Relaxed crystal structures

Ca7Zn24SnO32 (P1), no spin, relaxed in B3LYP:
{"group": "P1", "cell": {"a": 10.473, "b": 10.596, "c": 10.454, "alpha": 80.61, "beta": 67.95, "gamma": 117.81}, "sites": [["Sn", "1a", 0.717, 0.6169, 0.6487], ["Ca", "1a", 1.0026, 1.003, -0.0016], ["Ca", "1a", 0.2531, 0.3836, 0.3761], ["Ca", "1a", 0.5052, 0.7501, 0.7497], ["Ca", "1a", 0.7507, 0.1263, 0.1278], ["Ca", "1a", 0.9905, 0.5036, 0.5078], ["Ca", "1a", 0.2525, 0.8746, 0.8833], ["Ca", "1a", 0.4946, 0.2485, 0.2501], ["Zn", "1a", 0.4088, 0.4874, 0.591], ["Zn", "1a", 0.2576, 0.1264, 0.6312], ["Zn", "1a", 0.4223, 0.25, 0.8374], ["Zn", "1a", 0.6568, 0.8623, 0.9674], ["Zn", "1a", 0.5015, 0.5001, 0.0029], ["Zn", "1a", 0.6706, 0.6263, 0.2099], ["Zn", "1a", 0.9091, 0.2355, 0.3416], ["Zn", "1a", 0.749, 0.872, 0.379], ["Zn", "1a", 0.9309, 0.011, 0.586], ["Zn", "1a", 0.1571, 0.6115, 0.7175], ["Zn", "1a", 1.0021, 0.248, 0.7572], ["Zn", "1a", 0.1735, 0.3781, 0.9607], ["Zn", "1a", 0.4034, 0.983, 0.0967], ["Zn", "1a", 0.2442, 0.6194, 0.1368], ["Zn", "1a", 0.4174, 0.7518, 0.3386], ["Zn", "1a", 0.6622, 0.3578, 0.4582], ["Zn", "1a", 0.4964, 0.9931, 0.5094], ["Zn", "1a", 0.6714, 0.1249, 0.7118], ["Zn", "1a", 0.916, 0.743, 0.8403], ["Zn", "1a", 0.751, 0.3677, 0.8834], ["Zn", "1a", 0.9209, 0.5012, 0.0862], ["Zn", "1a", 0.1557, 0.1119, 0.2167], ["Zn", "1a", 0.988, 0.7441, 0.2655], ["Zn", "1a", 0.1615, 0.8754, 0.4705], ["O", "1a", 0.2222, 0.2971, 0.6007], ["O", "1a", 0.309, 0.3034, 0.0079], ["O", "1a", 0.2474, 0.0769, 0.8249], ["O", "1a", 0.5508, 0.4122, 0.6177], ["O", "1a", 0.4661, 0.6728, 0.9795], ["O", "1a", 0.5562, 0.6799, 0.3813], ["O", "1a", 0.4945, 0.455, 0.1957], ["O", "1a", 0.7983, 0.7963, 0.0011], ["O", "1a", 0.7184, 0.0449, 0.3529], ["O", "1a", 0.8094, 0.056, 0.7587], ["O", "1a", 0.7614, 0.842, 0.5641], ["O", "1a", 0.0547, 0.1762, 0.3745], ["O", "1a", 0.9708, 0.4203, 0.7258], ["O", "1a", 0.0577, 0.4289, 0.1326], ["O", "1a", 0.9959, 0.2049, 0.9496], ["O", "1a", 0.2985, 0.5466, 0.7502], ["O", "1a", 0.209, 0.7914, 0.1151], ["O", "1a", 0.3003, 0.8027, 0.509], ["O", "1a", 0.2352, 0.5796, 0.3309], ["O", "1a", 0.5469, 0.9202, 0.1285], ["O", "1a", 0.4712, 0.1686, 0.4714], ["O", "1a", 0.5566, 0.1757, 0.8859], ["O", "1a", 0.4943, 0.9504, 0.7006], ["O", "1a", 0.8006, 0.294, 0.5011], ["O", "1a", 0.7341, 0.5505, 0.8476], ["O", "1a", 0.8084, 0.5551, 0.2558], ["O", "1a", 0.7422, 0.327, 0.0767], ["O", "1a", 0.0525, 0.6724, 0.8776], ["O", "1a", 0.969, 0.9224, 0.2242], ["O", "1a", 0.0629, 0.9362, 0.635], ["O", "1a", 0.9543, 0.6948, 0.4778], ["O", "1a", 0.2878, 0.0364, 0.2586]]}

Ca7Zn24PdO32 (P1), relaxed in B3LYP:
{"group": "P1", "cell": {"a": 10.43, "b": 10.454, "c": 10.477, "alpha": 81.16, "beta": 68.22, "gamma": 117.83}, "sites": [["Pd", "1a", 0.7564, 0.628, 0.6403], ["Ca", "1a", 1.006, 1.003, -0.0093], ["Ca", "1a", 0.2467, 0.3797, 0.3816], ["Ca", "1a", 0.5148, 0.7463, 0.7449], ["Ca", "1a", 0.7512, 0.1238, 0.1277], ["Ca", "1a", 0.9897, 0.5089, 0.5062], ["Ca", "1a", 0.2566, 0.8741, 0.8737], ["Ca", "1a", 0.5016, 0.2538, 0.2526], ["Zn", "1a", 0.4115, 0.4905, 0.5917], ["Zn", "1a", 0.252, 0.1218, 0.6321], ["Zn", "1a", 0.4245, 0.2544, 0.8379], ["Zn", "1a", 0.6533, 0.8607, 0.9668], ["Zn", "1a", 0.4879, 0.4915, 0.0127], ["Zn", "1a", 0.6668, 0.6271, 0.2102], ["Zn", "1a", 0.9056, 0.2368, 0.3424], ["Zn", "1a", 0.7498, 0.8691, 0.3761], ["Zn", "1a", 0.9254, 0.0024, 0.5828], ["Zn", "1a", 0.1563, 0.6122, 0.716], ["Zn", "1a", 0.9997, 0.2468, 0.755], ["Zn", "1a", 0.1686, 0.3776, 0.9603], ["Zn", "1a", 0.4027, 0.985, 0.0934], ["Zn", "1a", 0.243, 0.6199, 0.135], ["Zn", "1a", 0.4148, 0.7515, 0.3377], ["Zn", "1a", 0.6588, 0.3663, 0.4676], ["Zn", "1a", 0.4987, 0.995, 0.5082], ["Zn", "1a", 0.671, 0.1242, 0.7095], ["Zn", "1a", 0.9019, 0.7323, 0.8417], ["Zn", "1a", 0.7456, 0.3626, 0.8841], ["Zn", "1a", 0.9185, 0.5013, 0.0859], ["Zn", "1a", 0.1544, 0.1124, 0.2153], ["Zn", "1a", 0.9916, 0.7483, 0.2544], ["Zn", "1a", 0.1684, 0.8815, 0.461], ["O", "1a", 0.2221, 0.2976, 0.6023], ["O", "1a", 0.3022, 0.3018, 0.0083], ["O", "1a", 0.2522, 0.08, 0.8199], ["O", "1a", 0.5563, 0.429, 0.6316], ["O", "1a", 0.4622, 0.6699, 0.9782], ["O", "1a", 0.5516, 0.6769, 0.383], ["O", "1a", 0.4861, 0.4523, 0.2017], ["O", "1a", 0.7934, 0.7923, 0.0009], ["O", "1a", 0.7168, 0.0441, 0.3525], ["O", "1a", 0.8069, 0.0504, 0.7559], ["O", "1a", 0.7587, 0.8276, 0.5589], ["O", "1a", 0.0475, 0.1713, 0.3773], ["O", "1a", 0.9673, 0.4207, 0.7247], ["O", "1a", 0.0526, 0.4265, 0.1337], ["O", "1a", 0.9926, 0.2033, 0.9461], ["O", "1a", 0.297, 0.5465, 0.752], ["O", "1a", 0.2119, 0.7951, 0.1033], ["O", "1a", 0.3013, 0.8039, 0.5085], ["O", "1a", 0.2314, 0.5787, 0.3292], ["O", "1a", 0.5438, 0.9182, 0.1284], ["O", "1a", 0.4711, 0.1733, 0.4767], ["O", "1a", 0.5547, 0.1727, 0.8836], ["O", "1a", 0.4974, 0.9455, 0.6965], ["O", "1a", 0.7961, 0.2949, 0.5033], ["O", "1a", 0.705, 0.5324, 0.8618], ["O", "1a", 0.8013, 0.5517, 0.258], ["O", "1a", 0.7414, 0.3255, 0.0743], ["O", "1a", 0.044, 0.6691, 0.8775], ["O", "1a", 0.9687, 0.9267, 0.2159], ["O", "1a", 0.0571, 0.9292, 0.6357], ["O", "1a", 0.9849, 0.7156, 0.4451], ["O", "1a", 0.2964, 0.0472, 0.2521]]}

SrCa7Zn24O32 (P1), relaxed in B3LYP:
{"group": "P1", "cell": {"a": 10.522, "b": 10.551, "c": 10.446, "alpha": 80.58, "beta": 68.5, "gamma": 117.79}, "sites": [["Sr", "1a", 0.7507, 0.6258, 0.6239], ["Ca", "1a", 0.9986, 0.9999, 0.0031], ["Ca", "1a", 0.25, 0.3741, 0.3753], ["Ca", "1a", 0.4965, 0.7511, 0.7516], ["Ca", "1a", 0.7491, 0.1238, 0.1243], ["Ca", "1a", 1.0026, 0.4983, 0.4986], ["Ca", "1a", 0.2493, 0.8751, 0.8741], ["Ca", "1a", 0.5018, 0.2514, 0.2486], ["Zn", "1a", 0.4003, 0.4835, 0.5924], ["Zn", "1a", 0.2462, 0.1208, 0.633], ["Zn", "1a", 0.4148, 0.2476, 0.8387], ["Zn", "1a", 0.6545, 0.8609, 0.9669], ["Zn", "1a", 0.4966, 0.4954, 0.0107], ["Zn", "1a", 0.6691, 0.6267, 0.2139], ["Zn", "1a", 0.905, 0.2371, 0.3406], ["Zn", "1a", 0.7475, 0.8746, 0.3817], ["Zn", "1a", 0.9192, 0.0051, 0.5877], ["Zn", "1a", 0.1542, 0.6109, 0.7166], ["Zn", "1a", 0.9965, 0.2463, 0.759], ["Zn", "1a", 0.1689, 0.3765, 0.9628], ["Zn", "1a", 0.4049, 0.9866, 0.091], ["Zn", "1a", 0.2501, 0.6226, 0.1317], ["Zn", "1a", 0.4191, 0.7511, 0.3375], ["Zn", "1a", 0.6517, 0.3576, 0.4663], ["Zn", "1a", 0.4986, 0.9969, 0.5068], ["Zn", "1a", 0.6685, 0.1271, 0.7124], ["Zn", "1a", 0.9044, 0.736, 0.8452], ["Zn", "1a", 0.7481, 0.3706, 0.8847], ["Zn", "1a", 0.9199, 0.5012, 0.0877], ["Zn", "1a", 0.1543, 0.1107, 0.2176], ["Zn", "1a", 1.0019, 0.7472, 0.254], ["Zn", "1a", 0.1736, 0.8787, 0.4604], ["O", "1a", 0.2119, 0.2933, 0.603], ["O", "1a", 0.3057, 0.3039, 0.0083], ["O", "1a", 0.2381, 0.0748, 0.8265], ["O", "1a", 0.5334, 0.4082, 0.6272], ["O", "1a", 0.4675, 0.6706, 0.9762], ["O", "1a", 0.5562, 0.6796, 0.3844], ["O", "1a", 0.4928, 0.4531, 0.2023], ["O", "1a", 0.7946, 0.7952, 0.0038], ["O", "1a", 0.7166, 0.0485, 0.3498], ["O", "1a", 0.8051, 0.0556, 0.7597], ["O", "1a", 0.7405, 0.8387, 0.5738], ["O", "1a", 0.0454, 0.1708, 0.3758], ["O", "1a", 0.9655, 0.4211, 0.7272], ["O", "1a", 0.0579, 0.4308, 0.1328], ["O", "1a", 0.9929, 0.2033, 0.9504], ["O", "1a", 0.2943, 0.5437, 0.752], ["O", "1a", 0.2193, 0.7969, 0.0984], ["O", "1a", 0.3077, 0.8043, 0.5084], ["O", "1a", 0.2452, 0.5777, 0.3235], ["O", "1a", 0.5436, 0.9183, 0.1271], ["O", "1a", 0.4628, 0.168, 0.4767], ["O", "1a", 0.5559, 0.1804, 0.8828], ["O", "1a", 0.4923, 0.9551, 0.6994], ["O", "1a", 0.7942, 0.2945, 0.5015], ["O", "1a", 0.7147, 0.5424, 0.8632], ["O", "1a", 0.8065, 0.5542, 0.2587], ["O", "1a", 0.7443, 0.3271, 0.0761], ["O", "1a", 0.0451, 0.6686, 0.8774], ["O", "1a", 0.9652, 0.9191, 0.2297], ["O", "1a", 0.0532, 0.9269, 0.6333], ["O", "1a", 1.0072, 0.7062, 0.4402], ["O", "1a", 0.2969, 0.0465, 0.2503]]}

Ca7PbZn24O32 (P1), no spin, relaxed in B3LYP:
{"group": "P1", "cell": {"a": 10.518, "b": 10.535, "c": 10.462, "alpha": 80.44, "beta": 68.28, "gamma": 117.46}, "sites": [["Pb", "1a", 0.7415, 0.6142, 0.6307], ["Ca", "1a", 0.9995, 1.0008, 0.0005], ["Ca", "1a", 0.2471, 0.3748, 0.3761], ["Ca", "1a", 0.5016, 0.7486, 0.7499], ["Ca", "1a", 0.7488, 0.1227, 0.127], ["Ca", "1a", 0.9975, 0.5007, 0.5013], ["Ca", "1a", 0.2518, 0.8735, 0.8753], ["Ca", "1a", 0.5011, 0.2521, 0.2481], ["Zn", "1a", 0.3985, 0.4845, 0.5909], ["Zn", "1a", 0.253, 0.1261, 0.6323], ["Zn", "1a", 0.4147, 0.247, 0.8385], ["Zn", "1a", 0.6537, 0.8614, 0.9676], ["Zn", "1a", 0.4964, 0.4969, 0.0112], ["Zn", "1a", 0.6682, 0.6269, 0.2134], ["Zn", "1a", 0.9052, 0.2361, 0.3415], ["Zn", "1a", 0.7491, 0.8721, 0.3807], ["Zn", "1a", 0.9244, 0.0057, 0.5882], ["Zn", "1a", 0.1544, 0.6115, 0.7169], ["Zn", "1a", 0.9956, 0.2462, 0.7592], ["Zn", "1a", 0.1691, 0.3769, 0.9622], ["Zn", "1a", 0.4043, 0.9869, 0.0921], ["Zn", "1a", 0.2477, 0.622, 0.1335], ["Zn", "1a", 0.4173, 0.7512, 0.3378], ["Zn", "1a", 0.6535, 0.3572, 0.463], ["Zn", "1a", 0.4984, 0.9947, 0.5077], ["Zn", "1a", 0.6688, 0.1264, 0.712], ["Zn", "1a", 0.9093, 0.7411, 0.8439], ["Zn", "1a", 0.7488, 0.3706, 0.8848], ["Zn", "1a", 0.9198, 0.5012, 0.0871], ["Zn", "1a", 0.155, 0.1117, 0.2166], ["Zn", "1a", 0.9988, 0.7483, 0.2549], ["Zn", "1a", 0.1738, 0.8827, 0.463], ["O", "1a", 0.2107, 0.2937, 0.6027], ["O", "1a", 0.3076, 0.3056, 0.0073], ["O", "1a", 0.2396, 0.0729, 0.8275], ["O", "1a", 0.5238, 0.3993, 0.6238], ["O", "1a", 0.4661, 0.6718, 0.9775], ["O", "1a", 0.5558, 0.6812, 0.3838], ["O", "1a", 0.491, 0.454, 0.2035], ["O", "1a", 0.7943, 0.7965, 0.0043], ["O", "1a", 0.7178, 0.046, 0.3523], ["O", "1a", 0.8055, 0.0548, 0.7591], ["O", "1a", 0.7499, 0.8341, 0.5718], ["O", "1a", 0.0455, 0.1698, 0.3768], ["O", "1a", 0.9664, 0.4222, 0.7268], ["O", "1a", 0.0578, 0.4304, 0.1333], ["O", "1a", 0.9931, 0.2045, 0.9502], ["O", "1a", 0.2953, 0.5454, 0.7516], ["O", "1a", 0.2171, 0.797, 0.1023], ["O", "1a", 0.3064, 0.8047, 0.5087], ["O", "1a", 0.2406, 0.5785, 0.3265], ["O", "1a", 0.5438, 0.9195, 0.1278], ["O", "1a", 0.4655, 0.167, 0.4742], ["O", "1a", 0.5567, 0.1807, 0.8828], ["O", "1a", 0.4952, 0.9521, 0.6992], ["O", "1a", 0.7955, 0.2949, 0.5012], ["O", "1a", 0.7188, 0.5464, 0.8667], ["O", "1a", 0.8075, 0.5555, 0.2573], ["O", "1a", 0.7444, 0.3268, 0.0765], ["O", "1a", 0.0472, 0.67, 0.8777], ["O", "1a", 0.9673, 0.9224, 0.2262], ["O", "1a", 0.0594, 0.9328, 0.6344], ["O", "1a", 1.0004, 0.7117, 0.4454], ["O", "1a", 0.2964, 0.0469, 0.2513]]}
